Relaxed crystal structures

Mn5Co24 (I-43m), relaxed in r2SCAN:
{"group": "I-43m", "cell": {"a": 8.686}, "sites": [["Mn", "2a", 0, 0, 0], ["Mn", "8c", 0.1852, 0.1852, 0.1852], ["Co", "24g", 0.0917, 0.0917, 0.7171], ["Co", "24g", 0.1405, 0.1405, 0.4635]]}

MnCo3B2 (Fmm2), relaxed in r2SCAN:
{"group": "Fmm2", "cell": {"a": 4.189, "b": 7.174, "c": 7.084}, "sites": [["Mn", "4a", 0, 0, 0.167], ["Co", "4a", 0, 0, 0.8352], ["Co", "8c", 0, 0.3334, 0.0077], ["B", "8b", 0.25, 0.25, 0.2621]]}

ReMn7Co16Si8 (Fm-3m), relaxed in r2SCAN:
{"group": "Fm-3m", "cell": {"a": 11.227}, "sites": [["Re", "4a", 0, 0, 0], ["Mn", "4b", 0.5, 0.5, 0.5], ["Mn", "24d", 0, 0.25, 0.25], ["Si", "24e", 0.2526, 0, 0], ["Si", "8c", 0.25, 0.25, 0.25], ["Co", "32f", 0.1254, 0.1254, 0.1254], ["Co", "32f", 0.3751, 0.3751, 0.3751]]}

Mn7Co16OsSi8 (Fm-3m), relaxed in r2SCAN:
{"group": "Fm-3m", "cell": {"a": 11.228}, "sites": [["Os", "4a", 0, 0, 0], ["Mn", "4b", 0.5, 0.5, 0.5], ["Mn", "24d", 0, 0.25, 0.25], ["Si", "24e", 0.2533, 0, 0], ["Si", "8c", 0.25, 0.25, 0.25], ["Co", "32f", 0.1255, 0.1255, 0.1255], ["Co", "32f", 0.3751, 0.3751, 0.3751]]}

ReMn3Co8Ge4 (Pm-3m), relaxed in r2SCAN:
{"group": "Pm-3m", "cell": {"a": 5.742}, "sites": [["Re", "1a", 0, 0, 0], ["Mn", "3c", 0, 0.5, 0.5], ["Ge", "3d", 0.5, 0, 0], ["Ge", "1b", 0.5, 0.5, 0.5], ["Co", "8g", 0.2501, 0.2501, 0.2501]]}
